Relaxed structures from a DFT study of these cases:
- a 2-atom Mn cluster on bare monoclinic HfO2(-111)
- a single Mn adatom on bare monoclinic HfO2(-111)
- a 3-atom Mn cluster on bare monoclinic HfO2(-111)
- a 4-atom Mn cluster on bare monoclinic HfO2(-111)
- a 5-atom Mn cluster on bare monoclinic HfO2(-111)
- a 6-atom Mn cluster on bare monoclinic HfO2(-111)

They can include metastable forms and reference structures, such as a clean host or a free molecule. Learned potentials proposed many of the starting structures, and made any amorphous part.

A slab (Hf36Mn4O72, net moment 18 μB), relaxed in r2SCAN+rVV10 with the first 36 atoms held:
112
Lattice="11.8704 0 0 -4.9449 11.0328 0 0 0 27.3" pbc="T T F"
O 7.924 3.174 2
O 2.319 6.852 2
O -3.286 10.529 2
O 10.59 0.416 2.448
O 4.985 4.093 2.448
O -0.62 7.771 2.448
O 4.385 0.5 2.553
O -1.22 4.177 2.553
O 5.045 7.855 2.553
O 8.164 0.628 2.949
Hf 9.442 2.306 2.904
O 2.559 4.306 2.949
Hf 3.837 5.984 2.904
O -3.046 7.983 2.949
Hf -1.768 9.662 2.904
O 1.771 1.988 3.136
O 8.036 5.665 3.136
O 2.431 9.343 3.136
Hf 3.79 2.556 3.16
Hf -1.815 6.234 3.16
Hf 4.451 9.911 3.16
Hf 6.25 0.095 3.445
Hf 0.579 0.316 3.425
Hf 0.645 3.772 3.445
Hf 6.844 3.994 3.425
Hf 6.91 7.45 3.445
Hf 1.239 7.671 3.425
O 5.826 2.098 3.943
O 0.221 5.776 3.943
O 6.486 9.454 3.943
O -0.571 2.208 4.154
O 5.695 5.886 4.154
O 0.09 9.564 4.154
O 8.513 3.06 4.492
O 2.908 6.738 4.492
O -2.697 10.416 4.492
O 3.739 2.888 5.124
O -1.871 6.564 5.133
O 4.391 10.256 5.137
O 6.641 0.163 5.502
O 1.029 3.858 5.496
O 7.295 7.537 5.502
O 0.229 0.267 5.741
O 6.491 3.942 5.734
O 0.889 7.619 5.727
Hf 5.506 2.017 6.035
Hf -0.126 5.698 6.032
Hf 6.125 9.397 6.053
O 4.224 0.424 6.22
O -1.392 4.11 6.226
O 4.873 7.782 6.196
Hf -0.285 2.252 6.3
Hf 5.986 5.92 6.273
Hf 0.371 9.594 6.264
Hf 8.528 3.522 6.515
Hf 2.938 7.203 6.478
O -1.578 9.023 6.548
Hf -2.672 10.878 6.48
O 9.653 1.682 6.583
O 4.036 5.354 6.565
Hf 2.774 3.76 6.722
Hf -2.845 7.432 6.741
Hf 8.394 0.097 6.78
O 1.789 1.829 7.033
O 8.027 5.515 7.046
O 2.417 9.184 7.055
O 7.233 1.917 7.263
O 1.611 5.595 7.275
O -3.993 9.281 7.287
O 4.51 2.901 7.615
O -1.079 6.583 7.646
O 5.163 10.231 7.67
O -0.207 2.728 8.298
O 6.001 6.386 8.289
O 0.362 9.972 8.302
O 3.204 7.239 8.595
O -2.37 10.916 8.609
O 8.801 3.601 8.67
O 2.445 3.679 8.818
O -3.184 7.366 8.829
O 3.057 11.006 8.861
Hf 2.109 9.07 9.234
Hf 1.435 1.75 9.257
Hf 7.67 5.447 9.341
Hf 2.001 5.673 9.325
Hf -3.623 9.354 9.338
Hf 7.585 1.996 9.426
O 0.25 0.109 9.647
Hf 4.453 3.206 9.584
O 6.442 3.779 9.618
Hf -1.138 6.931 9.61
O 5.627 1.428 9.668
O 0.89 7.481 9.676
Hf 5.12 10.558 9.73
Hf -0.566 10.821 9.835
O 9.687 1.599 9.91
Hf -1.229 3.56 9.895
O 0.104 5.174 9.858
Hf 5.075 7.115 9.89
O 6.351 8.812 9.872
O 3.855 5.287 10.225
O -1.738 8.972 10.241
O 3.262 1.654 10.318
O -2.326 5.418 10.3
O 3.868 8.954 10.337
O 0.49 2.654 10.789
O 6.591 6.257 10.784
O 1.054 10.004 10.813
Mn 9.091 1.777 11.872
Mn 2.444 10.873 11.914
Mn -0.286 2.076 12.443
Mn 5.016 10.843 13.117

A slab (Hf36Mn4O72, net moment 8 μB), relaxed in PBEsol with the first 36 atoms held:
112
Lattice="11.8704 0 0 -4.9449 11.0328 0 0 0 27.3" pbc="T T F"
O 7.924 3.174 2
O 2.319 6.852 2
O -3.286 10.529 2
O 10.59 0.416 2.448
O 4.985 4.093 2.448
O -0.62 7.771 2.448
O 4.385 0.5 2.553
O -1.22 4.177 2.553
O 5.045 7.855 2.553
O 8.164 0.628 2.949
Hf 9.442 2.306 2.904
O 2.559 4.306 2.949
Hf 3.837 5.984 2.904
O -3.046 7.983 2.949
Hf -1.768 9.662 2.904
O 1.771 1.988 3.136
O 8.036 5.665 3.136
O 2.431 9.343 3.136
Hf 3.79 2.556 3.16
Hf -1.815 6.234 3.16
Hf 4.451 9.911 3.16
Hf 6.25 0.095 3.445
Hf 0.579 0.316 3.425
Hf 0.645 3.772 3.445
Hf 6.844 3.994 3.425
Hf 6.91 7.45 3.445
Hf 1.239 7.671 3.425
O 5.826 2.098 3.943
O 0.221 5.776 3.943
O 6.486 9.454 3.943
O -0.571 2.208 4.154
O 5.695 5.886 4.154
O 0.09 9.564 4.154
O 8.513 3.06 4.492
O 2.908 6.738 4.492
O -2.697 10.416 4.492
O 3.741 2.901 5.128
O -1.87 6.578 5.135
O 4.394 10.265 5.125
O 6.646 0.188 5.5
O 1.029 3.866 5.498
O 7.293 7.514 5.495
O 0.224 0.275 5.722
O 6.498 3.943 5.723
O 0.889 7.622 5.739
Hf 5.488 2.014 6.022
Hf -0.139 5.712 6.044
Hf 6.141 9.379 6.045
O 4.213 0.433 6.174
O -1.395 4.101 6.173
Hf 5.973 5.926 6.25
O 4.864 7.775 6.177
Hf -0.282 2.244 6.272
Hf 0.389 9.618 6.287
Hf 8.545 3.527 6.478
Hf 2.922 7.22 6.496
Hf -2.685 10.876 6.481
O 9.657 1.681 6.619
O 4.03 5.354 6.571
O -1.542 9.033 6.586
Hf 2.767 3.774 6.728
Hf 8.398 0.057 6.766
Hf -2.821 7.467 6.755
O 1.769 1.843 7.021
O 8.012 5.512 7.045
O 2.418 9.192 7.059
O -3.972 9.274 7.215
O 7.236 1.937 7.279
O 1.599 5.598 7.294
O 4.514 2.888 7.63
O 5.126 10.178 7.633
O -1.112 6.525 7.68
O -0.201 2.804 8.29
O 5.989 6.4 8.279
O 0.438 10.151 8.285
O 8.88 3.624 8.626
O 3.214 7.216 8.613
O -2.316 10.972 8.591
O 2.428 3.692 8.828
O -3.166 7.38 8.831
O 8.037 0.027 8.873
O 0.128 0.144 9.214
Hf 1.511 1.72 9.225
Hf 7.708 5.442 9.201
Hf 7.618 2.035 9.316
Hf 1.971 5.678 9.337
Hf 2.037 9.158 9.362
Hf -3.557 9.425 9.372
Hf 4.485 3.278 9.582
O 6.499 3.849 9.573
Hf -1.153 6.902 9.706
O 0.879 7.45 9.657
Hf 5.095 10.601 9.684
Hf 5.006 7.131 9.836
O 6.341 8.81 9.842
O 5.74 1.556 9.898
Hf -1.163 3.397 9.879
Hf -0.51 10.924 9.895
O 0.075 5.104 9.976
O -1.488 8.984 10.073
O 9.45 1.671 10.236
O 3.872 5.307 10.232
O 3.323 1.768 10.281
O 3.917 8.974 10.305
O 9.418 5.375 10.444
O 0.287 2.288 10.808
O 6.668 6.324 10.788
O 1.015 10.012 10.787
Mn 0.368 0.33 11.483
Mn 6.959 9.017 11.738
Mn 8.387 6.797 11.751
Mn -2.43 9.081 11.805

A slab (Hf36Mn4O72, net moment 8 μB), relaxed in rev-vdW-DF2 with the first 36 atoms held:
112
Lattice="11.8704 0 0 -4.9449 11.0328 0 0 0 27.3" pbc="T T F"
O 7.924 3.174 2
O 2.319 6.852 2
O -3.286 10.529 2
O 10.59 0.416 2.448
O 4.985 4.093 2.448
O -0.62 7.771 2.448
O 4.385 0.5 2.553
O -1.22 4.177 2.553
O 5.045 7.855 2.553
O 8.164 0.628 2.949
Hf 9.442 2.306 2.904
O 2.559 4.306 2.949
Hf 3.837 5.984 2.904
O -3.046 7.983 2.949
Hf -1.768 9.662 2.904
O 1.771 1.988 3.136
O 8.036 5.665 3.136
O 2.431 9.343 3.136
Hf 3.79 2.556 3.16
Hf -1.815 6.234 3.16
Hf 4.451 9.911 3.16
Hf 6.25 0.095 3.445
Hf 0.579 0.316 3.425
Hf 0.645 3.772 3.445
Hf 6.844 3.994 3.425
Hf 6.91 7.45 3.445
Hf 1.239 7.671 3.425
O 5.826 2.098 3.943
O 0.221 5.776 3.943
O 6.486 9.454 3.943
O -0.571 2.208 4.154
O 5.695 5.886 4.154
O 0.09 9.564 4.154
O 8.513 3.06 4.492
O 2.908 6.738 4.492
O -2.697 10.416 4.492
O 3.736 2.896 5.142
O -1.874 6.58 5.149
O 4.391 10.263 5.142
O 6.65 0.189 5.515
O 1.034 3.867 5.511
O 7.299 7.516 5.511
O 0.222 0.273 5.744
O 6.494 3.938 5.744
O 0.884 7.621 5.761
Hf 5.488 2.016 6.046
Hf -0.138 5.716 6.066
Hf 6.144 9.382 6.069
O 4.21 0.431 6.203
O -1.399 4.099 6.192
O 4.867 7.775 6.208
Hf -0.286 2.246 6.292
Hf 5.975 5.925 6.275
Hf 0.389 9.617 6.319
Hf 8.541 3.518 6.499
Hf 2.919 7.215 6.52
Hf -2.685 10.866 6.504
O 9.653 1.674 6.631
O 4.029 5.348 6.579
O -1.547 9.027 6.609
Hf 8.393 0.048 6.796
Hf 2.767 3.77 6.751
Hf -2.824 7.453 6.788
O 1.763 1.839 7.054
O 8.014 5.503 7.074
O 2.421 9.189 7.085
O 7.226 1.925 7.323
O 1.593 5.594 7.33
O -3.98 9.27 7.265
O 4.519 2.885 7.672
O -1.11 6.513 7.718
O 5.142 10.186 7.681
O -0.222 2.784 8.334
O 5.973 6.354 8.325
O 0.425 10.131 8.333
O 3.222 7.206 8.647
O -2.339 10.978 8.637
O 8.877 3.605 8.659
O 8.035 0.011 8.921
O 2.425 3.688 8.861
O -3.183 7.353 8.878
Hf 1.504 1.735 9.261
Hf 7.71 5.428 9.256
O 0.141 0.142 9.367
Hf 7.609 2.019 9.376
Hf 1.974 5.672 9.391
Hf 2.016 9.153 9.425
Hf -3.558 9.396 9.438
Hf 4.482 3.27 9.643
O 6.499 3.834 9.656
O 0.878 7.439 9.722
Hf 5.08 10.572 9.746
Hf -1.159 6.889 9.764
O 5.724 1.534 9.946
Hf -1.176 3.397 9.945
Hf 5.012 7.122 9.898
O 6.336 8.791 9.856
O 0.08 5.088 10.026
Hf -0.545 10.905 9.97
O -1.495 8.951 10.068
O 9.446 1.652 10.314
O 3.863 5.293 10.31
O 3.296 1.77 10.353
O 3.901 8.961 10.376
O 9.419 5.331 10.508
O 0.31 2.314 10.879
O 6.686 6.323 10.853
O 0.998 10 10.865
Mn 0.385 0.379 11.661
Mn 8.409 6.776 11.888
Mn 6.869 8.998 11.882
Mn -2.448 9.13 11.904

A slab (Hf36Mn4O72, net moment 8 μB), relaxed in PBEsol with the first 36 atoms held:
112
Lattice="11.8704 0 0 -4.9449 11.0328 0 0 0 27.3" pbc="T T F"
O 7.924 3.174 2
O 2.319 6.852 2
O -3.286 10.529 2
O 10.59 0.416 2.448
O 4.985 4.093 2.448
O -0.62 7.771 2.448
O 4.385 0.5 2.553
O -1.22 4.177 2.553
O 5.045 7.855 2.553
O 8.164 0.628 2.949
Hf 9.442 2.306 2.904
O 2.559 4.306 2.949
Hf 3.837 5.984 2.904
O -3.046 7.983 2.949
Hf -1.768 9.662 2.904
O 1.771 1.988 3.136
O 8.036 5.665 3.136
O 2.431 9.343 3.136
Hf 3.79 2.556 3.16
Hf -1.815 6.234 3.16
Hf 4.451 9.911 3.16
Hf 6.25 0.095 3.445
Hf 0.579 0.316 3.425
Hf 0.645 3.772 3.445
Hf 6.844 3.994 3.425
Hf 6.91 7.45 3.445
Hf 1.239 7.671 3.425
O 5.826 2.098 3.943
O 0.221 5.776 3.943
O 6.486 9.454 3.943
O -0.571 2.208 4.154
O 5.695 5.886 4.154
O 0.09 9.564 4.154
O 8.513 3.06 4.492
O 2.908 6.738 4.492
O -2.697 10.416 4.492
O 3.737 2.886 5.127
O -1.87 6.567 5.13
O 4.386 10.253 5.135
O 6.639 0.166 5.503
O 1.031 3.857 5.495
O 7.291 7.542 5.499
O 0.233 0.269 5.736
O 6.488 3.94 5.73
O 0.889 7.617 5.723
Hf 5.505 2.01 6.031
Hf -0.128 5.692 6.025
Hf 6.118 9.394 6.043
O 4.22 0.421 6.208
O -1.396 4.109 6.21
O 4.868 7.777 6.189
Hf -0.286 2.255 6.295
Hf 5.987 5.922 6.268
Hf 0.375 9.597 6.263
Hf 8.519 3.523 6.506
Hf 2.932 7.201 6.478
Hf -2.675 10.876 6.479
O 9.656 1.686 6.579
O 4.038 5.347 6.576
O -1.573 9.025 6.559
Hf 2.774 3.756 6.73
Hf -2.846 7.436 6.738
Hf 8.395 0.104 6.791
O 1.78 1.824 7.049
O 8.02 5.521 7.033
O 2.405 9.179 7.054
O 7.237 1.92 7.263
O 1.611 5.591 7.272
O -3.99 9.281 7.282
O 4.5 2.872 7.623
O -1.081 6.576 7.637
O 5.156 10.226 7.653
O -0.19 2.768 8.291
O 6.01 6.406 8.28
O 0.367 10.013 8.303
O 8.814 3.631 8.641
O 3.201 7.239 8.595
O -2.37 10.926 8.613
O 2.435 3.677 8.828
O -3.178 7.369 8.824
O 3.037 10.996 8.857
Hf 2.113 9.071 9.233
Hf 1.432 1.74 9.255
Hf 7.673 5.451 9.332
Hf 1.998 5.675 9.318
Hf -3.61 9.356 9.33
Hf 7.598 2.029 9.434
O 6.432 3.796 9.549
O 0.254 0.102 9.634
Hf 4.449 3.215 9.584
Hf -1.135 6.937 9.597
O 9.732 1.564 9.75
O 0.884 7.484 9.662
Hf 5.12 10.519 9.718
O 5.65 1.454 9.79
Hf -0.554 10.826 9.846
Hf -1.262 3.576 9.851
O 0.104 5.171 9.868
Hf 5.08 7.103 9.882
O 6.366 8.799 9.87
O 3.856 5.28 10.214
O -1.724 8.977 10.229
O 3.251 1.659 10.301
O -2.323 5.433 10.291
O 3.877 8.928 10.338
O 0.412 2.616 10.829
O 6.586 6.238 10.78
O 1.074 10.008 10.818
Mn 9.286 1.699 11.614
Mn 2.492 11.013 11.742
Mn -0.494 1.783 12.201
Mn 4.956 10.887 12.901

A slab (Hf36Mn4O72, net moment 8 μB), relaxed in rev-vdW-DF2 with the first 36 atoms held:
112
Lattice="11.8704 0 0 -4.9449 11.0328 0 0 0 27.3" pbc="T T F"
O 7.924 3.174 2
O 2.319 6.852 2
O -3.286 10.529 2
O 10.59 0.416 2.448
O 4.985 4.093 2.448
O -0.62 7.771 2.448
O 4.385 0.5 2.553
O -1.22 4.177 2.553
O 5.045 7.855 2.553
O 8.164 0.628 2.949
Hf 9.442 2.306 2.904
O 2.559 4.306 2.949
Hf 3.837 5.984 2.904
O -3.046 7.983 2.949
Hf -1.768 9.662 2.904
O 1.771 1.988 3.136
O 8.036 5.665 3.136
O 2.431 9.343 3.136
Hf 3.79 2.556 3.16
Hf -1.815 6.234 3.16
Hf 4.451 9.911 3.16
Hf 6.25 0.095 3.445
Hf 0.579 0.316 3.425
Hf 0.645 3.772 3.445
Hf 6.844 3.994 3.425
Hf 6.91 7.45 3.445
Hf 1.239 7.671 3.425
O 5.826 2.098 3.943
O 0.221 5.776 3.943
O 6.486 9.454 3.943
O -0.571 2.208 4.154
O 5.695 5.886 4.154
O 0.09 9.564 4.154
O 8.513 3.06 4.492
O 2.908 6.738 4.492
O -2.697 10.416 4.492
O 3.733 2.888 5.141
O -1.873 6.569 5.145
O 4.384 10.256 5.15
O 6.644 0.167 5.517
O 1.035 3.859 5.509
O 7.297 7.543 5.513
O 0.887 7.616 5.745
O 0.229 0.267 5.756
O 6.485 3.939 5.75
Hf -0.128 5.695 6.047
Hf 5.505 2.014 6.053
Hf 6.12 9.396 6.064
O 4.218 0.421 6.231
O -1.399 4.109 6.23
O 4.866 7.776 6.208
Hf -0.286 2.255 6.32
Hf 5.986 5.923 6.294
Hf 0.375 9.597 6.288
Hf 8.517 3.518 6.529
Hf 2.929 7.197 6.5
Hf -2.678 10.871 6.5
O 9.654 1.679 6.605
O 4.037 5.343 6.596
O -1.575 9.02 6.579
Hf 8.39 0.094 6.818
Hf 2.771 3.749 6.758
Hf -2.847 7.427 6.767
O 1.779 1.821 7.077
O 8.021 5.516 7.063
O 2.407 9.178 7.089
O 7.229 1.915 7.303
O 1.603 5.585 7.312
O -3.997 9.276 7.32
O 4.503 2.866 7.664
O -1.076 6.568 7.683
O 5.159 10.214 7.695
O -0.199 2.761 8.332
O 6.001 6.396 8.325
O 0.359 9.996 8.348
O 3.205 7.234 8.63
O -2.368 10.925 8.647
O 8.819 3.624 8.683
O 2.434 3.671 8.873
O -3.179 7.362 8.867
O 3.044 10.994 8.907
Hf 1.427 1.74 9.307
Hf 2.113 9.073 9.295
Hf 7.67 5.45 9.39
Hf 1.995 5.67 9.372
Hf -3.616 9.349 9.381
Hf 7.601 2.019 9.492
Hf 4.446 3.206 9.641
O 6.431 3.791 9.611
O 0.246 0.101 9.69
Hf -1.138 6.933 9.658
O 0.884 7.482 9.73
O 5.645 1.441 9.826
O 9.728 1.559 9.846
Hf 5.114 10.515 9.77
Hf -1.264 3.568 9.917
O 0.103 5.162 9.927
Hf 5.07 7.096 9.945
O 6.365 8.79 9.928
Hf -0.565 10.818 9.904
O 3.846 5.276 10.291
O -1.736 8.973 10.305
O 3.242 1.65 10.38
O -2.329 5.429 10.37
O 3.876 8.914 10.406
O 0.412 2.607 10.894
O 6.59 6.236 10.85
O 1.071 10.008 10.888
Mn 9.261 1.718 11.742
Mn 7.332 0.052 11.913
Mn -0.445 1.761 12.323
Mn 4.931 10.825 12.988

A slab (Hf36Mn5O72, net moment 5 μB), relaxed in r2SCAN+rVV10 with the first 36 atoms held:
113
Lattice="11.8704 0 0 -4.9449 11.0328 0 0 0 27.3" pbc="T T F"
O 7.924 3.174 2
O 2.319 6.852 2
O -3.286 10.529 2
O 10.59 0.416 2.448
O 4.985 4.093 2.448
O -0.62 7.771 2.448
O 4.385 0.5 2.553
O -1.22 4.177 2.553
O 5.045 7.855 2.553
O 8.164 0.628 2.949
Hf 9.442 2.306 2.904
O 2.559 4.306 2.949
Hf 3.837 5.984 2.904
O -3.046 7.983 2.949
Hf -1.768 9.662 2.904
O 1.771 1.988 3.136
O 8.036 5.665 3.136
O 2.431 9.343 3.136
Hf 3.79 2.556 3.16
Hf -1.815 6.234 3.16
Hf 4.451 9.911 3.16
Hf 6.25 0.095 3.445
Hf 0.579 0.316 3.425
Hf 0.645 3.772 3.445
Hf 6.844 3.994 3.425
Hf 6.91 7.45 3.445
Hf 1.239 7.671 3.425
O 5.826 2.098 3.943
O 0.221 5.776 3.943
O 6.486 9.454 3.943
O -0.571 2.208 4.154
O 5.695 5.886 4.154
O 0.09 9.564 4.154
O 8.513 3.06 4.492
O 2.908 6.738 4.492
O -2.697 10.416 4.492
O 3.734 2.906 5.139
O -1.872 6.577 5.128
O 4.402 10.25 5.127
O 6.637 0.188 5.497
O 1.034 3.839 5.504
O 7.305 7.535 5.503
O 0.231 0.265 5.732
O 6.497 3.951 5.743
O 0.884 7.627 5.729
Hf 5.468 2.042 6.043
Hf 6.151 9.37 6.029
Hf -0.113 5.704 6.058
O 4.21 0.429 6.173
O -1.39 4.101 6.196
O 4.875 7.787 6.201
Hf -0.287 2.249 6.268
Hf 5.981 5.941 6.308
Hf 0.372 9.601 6.264
Hf 8.537 3.537 6.487
Hf 2.922 7.187 6.488
Hf -2.665 10.882 6.477
O 9.636 1.678 6.562
O 4.05 5.354 6.578
O -1.559 9.032 6.59
Hf 8.376 0.1 6.714
Hf 2.776 3.785 6.774
Hf -2.81 7.419 6.754
O 1.761 1.83 7.043
O 2.427 9.197 7.017
O 8.035 5.511 7.063
O 7.212 1.934 7.285
O 1.63 5.599 7.25
O -3.982 9.277 7.28
O -1.115 6.534 7.643
O 5.18 10.248 7.63
O 4.508 2.861 7.676
O -0.281 2.683 8.3
O 6.032 6.42 8.315
O 0.439 10.14 8.276
O 8.824 3.556 8.619
O 3.261 7.311 8.609
O -2.348 10.934 8.603
O 8.037 0.021 8.801
O 2.408 3.662 8.859
O -3.184 7.363 8.866
Hf 1.47 1.736 9.216
Hf 2.156 9.115 9.197
Hf 7.596 1.995 9.336
Hf 7.67 5.441 9.286
Hf -3.615 9.36 9.325
Hf 2.04 5.72 9.441
O 0.824 7.515 9.384
O 0.239 0.129 9.579
Hf 5.152 10.63 9.587
Hf 4.458 3.193 9.692
O 6.505 3.77 9.7
Hf -1.186 6.917 9.692
O 0.057 5.119 9.818
O 5.712 1.413 9.905
Hf -1.228 3.454 9.878
O 4.085 5.236 9.915
Hf 4.992 7.243 9.925
O 6.374 8.857 9.904
Hf -0.528 10.788 9.867
O 9.481 1.61 10.232
O -1.755 9.009 10.227
O -2.378 5.314 10.298
O 3.951 9.142 10.263
O 3.222 1.622 10.368
O 0.415 2.542 10.783
O 6.633 6.275 10.836
O 0.983 9.754 10.804
Mn 1.005 7.9 11.677
Mn 0.406 5.43 11.952
Mn 3.212 5.563 11.982
Mn 1.696 3.284 12.089
Mn 5.796 5.213 12.252

A slab (Hf36Mn5O72, net moment 3 μB), relaxed in r2SCAN+rVV10 with the first 36 atoms held:
113
Lattice="11.8704 0 0 -4.9449 11.0328 0 0 0 27.3" pbc="T T F"
O 7.924 3.174 2
O 2.319 6.852 2
O -3.286 10.529 2
O 10.59 0.416 2.448
O 4.985 4.093 2.448
O -0.62 7.771 2.448
O 4.385 0.5 2.553
O -1.22 4.177 2.553
O 5.045 7.855 2.553
O 8.164 0.628 2.949
Hf 9.442 2.306 2.904
O 2.559 4.306 2.949
Hf 3.837 5.984 2.904
O -3.046 7.983 2.949
Hf -1.768 9.662 2.904
O 1.771 1.988 3.136
O 8.036 5.665 3.136
O 2.431 9.343 3.136
Hf 3.79 2.556 3.16
Hf -1.815 6.234 3.16
Hf 4.451 9.911 3.16
Hf 6.25 0.095 3.445
Hf 0.579 0.316 3.425
Hf 0.645 3.772 3.445
Hf 6.844 3.994 3.425
Hf 6.91 7.45 3.445
Hf 1.239 7.671 3.425
O 5.826 2.098 3.943
O 0.221 5.776 3.943
O 6.486 9.454 3.943
O -0.571 2.208 4.154
O 5.695 5.886 4.154
O 0.09 9.564 4.154
O 8.513 3.06 4.492
O 2.908 6.738 4.492
O -2.697 10.416 4.492
O 3.735 2.887 5.13
O -1.865 6.58 5.137
O 4.386 10.251 5.114
O 6.628 0.183 5.495
O 1.038 3.862 5.501
O 7.299 7.517 5.502
O 0.228 0.271 5.733
O 6.498 3.947 5.732
O 0.886 7.621 5.736
Hf 5.484 2.019 6.026
Hf -0.122 5.713 6.03
Hf 6.15 9.379 6.046
O 4.221 0.426 6.237
O -1.385 4.106 6.175
O 4.879 7.775 6.212
Hf -0.286 2.238 6.271
Hf 5.979 5.921 6.283
Hf 0.378 9.603 6.306
Hf 8.551 3.535 6.474
Hf 2.931 7.233 6.502
Hf -2.681 10.859 6.504
O 9.651 1.678 6.594
O 4.027 5.359 6.571
O -1.562 9.02 6.567
Hf 8.377 0.061 6.726
Hf 2.774 3.775 6.727
Hf -2.84 7.462 6.76
O 1.779 1.825 7.043
O 8.054 5.514 7.04
O 2.406 9.2 7.041
O 7.225 1.93 7.267
O 1.618 5.621 7.293
O -3.989 9.275 7.256
O 4.531 2.914 7.626
O 5.12 10.219 7.584
O -1.078 6.547 7.662
O -0.208 2.785 8.276
O 6.009 6.289 8.31
O 0.349 9.998 8.349
O 8.856 3.583 8.601
O -2.367 10.905 8.637
O 3.239 7.277 8.659
O 2.431 3.687 8.813
O 3.039 11.031 8.837
O -3.159 7.372 8.854
Hf 1.509 1.741 9.239
Hf 7.755 5.416 9.238
Hf 7.581 2.013 9.306
Hf 2.011 5.678 9.339
O 0.129 0.159 9.381
Hf 2.003 9.168 9.413
Hf -3.671 9.383 9.449
Hf 4.495 3.26 9.587
O 6.52 3.797 9.639
Hf -1.117 6.855 9.633
O 6.233 8.777 9.634
Hf 5.041 10.655 9.595
O 0.891 7.436 9.69
O 5.69 1.48 9.825
Hf -1.175 3.433 9.857
O 0.141 5.083 9.915
Hf 5.025 7.123 9.881
Hf -0.596 10.867 9.966
O 9.448 1.648 10.187
O 3.879 5.269 10.232
O 3.298 1.769 10.275
O -2.309 5.309 10.317
O -1.632 8.835 10.289
O 3.899 9.09 10.467
O 0.29 2.355 10.804
O 6.72 6.228 10.779
O 0.97 9.992 10.838
Mn 0.195 0.407 11.595
Mn 5.483 9.166 11.914
Mn -2.612 9.367 12
Mn 7.222 7.307 12.29
Mn 7.362 9.788 13.541

A slab (Hf36Mn5O72, net moment 5 μB), relaxed in r2SCAN+rVV10 with the first 36 atoms held:
113
Lattice="11.8704 0 0 -4.9449 11.0328 0 0 0 27.3" pbc="T T F"
O 7.924 3.174 2
O 2.319 6.852 2
O -3.286 10.529 2
O 10.59 0.416 2.448
O 4.985 4.093 2.448
O -0.62 7.771 2.448
O 4.385 0.5 2.553
O -1.22 4.177 2.553
O 5.045 7.855 2.553
O 8.164 0.628 2.949
Hf 9.442 2.306 2.904
O 2.559 4.306 2.949
Hf 3.837 5.984 2.904
O -3.046 7.983 2.949
Hf -1.768 9.662 2.904
O 1.771 1.988 3.136
O 8.036 5.665 3.136
O 2.431 9.343 3.136
Hf 3.79 2.556 3.16
Hf -1.815 6.234 3.16
Hf 4.451 9.911 3.16
Hf 6.25 0.095 3.445
Hf 0.579 0.316 3.425
Hf 0.645 3.772 3.445
Hf 6.844 3.994 3.425
Hf 6.91 7.45 3.445
Hf 1.239 7.671 3.425
O 5.826 2.098 3.943
O 0.221 5.776 3.943
O 6.486 9.454 3.943
O -0.571 2.208 4.154
O 5.695 5.886 4.154
O 0.09 9.564 4.154
O 8.513 3.06 4.492
O 2.908 6.738 4.492
O -2.697 10.416 4.492
O 3.744 2.9 5.126
O -1.869 6.583 5.137
O 4.39 10.264 5.123
O 6.642 0.186 5.503
O 1.035 3.863 5.496
O 7.298 7.513 5.5
O 0.224 0.275 5.73
O 6.504 3.951 5.729
O 0.887 7.627 5.737
Hf 5.49 2.018 6.027
Hf -0.126 5.713 6.031
Hf 6.145 9.385 6.054
O 4.216 0.434 6.199
O -1.39 4.107 6.17
O 4.873 7.777 6.192
Hf -0.285 2.242 6.273
Hf 5.976 5.926 6.266
Hf 0.379 9.615 6.3
Hf 8.551 3.536 6.48
Hf 2.927 7.23 6.494
Hf -2.681 10.866 6.491
O 9.657 1.682 6.612
O 4.035 5.358 6.574
O -1.553 9.024 6.583
Hf 2.774 3.779 6.717
Hf 8.39 0.06 6.754
Hf -2.84 7.468 6.759
O 1.78 1.837 7.025
O 8.034 5.518 7.063
O 2.409 9.199 7.062
O -3.982 9.272 7.236
O 7.232 1.94 7.278
O 1.606 5.607 7.281
O 4.532 2.908 7.626
O 5.114 10.18 7.625
O -1.087 6.541 7.667
O -0.194 2.825 8.281
O 6.001 6.373 8.299
O 0.374 10.094 8.316
O 8.875 3.607 8.617
O 3.242 7.215 8.604
O -2.316 10.941 8.608
O 2.443 3.703 8.807
O 8.017 0.032 8.865
O -3.155 7.395 8.86
O 0.144 0.175 9.232
Hf 1.511 1.737 9.209
Hf 7.747 5.446 9.242
Hf 7.609 2.03 9.319
Hf 2.001 5.675 9.33
Hf 2.024 9.171 9.371
Hf -3.595 9.434 9.43
Hf 4.497 3.281 9.583
O 6.521 3.838 9.605
Hf -1.118 6.877 9.638
O 0.889 7.451 9.628
Hf 5.085 10.638 9.662
Hf 5 7.146 9.84
O 6.291 8.813 9.765
O 5.719 1.526 9.863
Hf -1.163 3.432 9.87
O 0.126 5.105 9.945
Hf -0.549 10.904 9.948
O 9.472 1.671 10.224
O 3.881 5.303 10.241
O -1.586 8.883 10.244
O 3.312 1.79 10.268
O 3.892 8.999 10.295
O -2.345 5.346 10.354
O 0.337 2.363 10.812
O 6.672 6.273 10.805
O 0.999 10.005 10.806
Mn 0.536 0.531 11.753
Mn 6.513 9.232 11.757
Mn -2.573 9.334 11.969
Mn 7.731 7.093 12.208
Mn -4.169 9.443 13.886
